Relaxed point defects in NaSr3CdAsS3 (R3m)

Each is one defect in a periodic cell, named by the atoms that it adds and removes. Nearby atoms may have rearranged, and its site needn't be the most stable one. Unless it was free, the lattice is the bulk crystal's, which may come from another functional.

One S vacancy (As7Cd7Na7S20Sr21), relaxed in r2SCAN:
62
Lattice="10.9356 -3.7882 0 -19.6841 -3.7882 0 10.9356 -8.8391 -14.3279" pbc="T T T"
S -4.389 -12.622 -14.303
S 0.002 -12.644 -14.302
S 4.373 -12.643 -14.309
S 8.761 -12.617 -14.302
S 13.11 -12.619 -14.31
S 17.511 -12.621 -14.308
Sr 10.935 -11.484 -12.564
Sr -2.187 -11.365 -12.627
Sr 2.196 -11.377 -12.632
Sr 6.568 -11.35 -12.631
Sr 15.295 -11.366 -12.632
Sr -6.457 -11.303 -12.565
Sr 19.579 -11.306 -12.564
S -8.749 -10.131 -10.956
S 8.773 -10.088 -10.955
S 13.098 -10.087 -10.956
S -4.358 -10.09 -10.899
S 0.003 -10.121 -10.899
S 4.374 -10.102 -10.913
S 17.479 -10.094 -10.898
Sr 0 -12.631 -9.181
Sr -6.562 -8.831 -9.189
Sr -2.183 -8.838 -9.177
Sr 2.197 -8.839 -9.19
Sr 6.553 -8.846 -9.186
Sr 10.936 -8.837 -9.201
Sr 15.305 -8.839 -9.179
S -2.189 -11.364 -7.501
S -8.748 -7.578 -7.515
S -4.372 -7.573 -7.503
S 0.002 -7.574 -7.507
S 4.373 -7.575 -7.503
S 8.749 -7.581 -7.506
S 13.12 -7.575 -7.506
Sr -4.382 -10.099 -5.775
Sr 0.026 -10.117 -5.762
Sr -6.587 -6.327 -5.759
Sr -2.184 -6.312 -5.784
Sr 2.186 -6.32 -5.775
Sr 6.569 -6.31 -5.775
Sr 10.937 -6.288 -5.763
As -6.594 -8.821 -3.863
As -2.182 -8.839 -3.856
As -8.748 -5.087 -3.863
As -4.376 -5.054 -3.856
As -0.001 -5.047 -3.853
As 8.781 -5.032 -3.864
As 4.374 -5.051 -3.847
Cd -4.395 -7.596 -3.067
Cd 0.026 -7.585 -3.065
Cd -6.586 -3.8 -3.058
Cd -2.194 -3.761 -3.066
Cd 2.189 -3.761 -3.055
Cd 6.584 -3.804 -3.061
Cd -8.749 -7.577 -2.641
Na -8.75 -5.106 -0.966
Na -0.003 -5.062 -0.998
Na 4.375 -5.051 -0.985
Na -13.131 -5.045 -0.999
Na -4.364 -5.047 -0.999
Na -2.14 -1.237 -0.967
Na 2.141 -1.234 -0.966
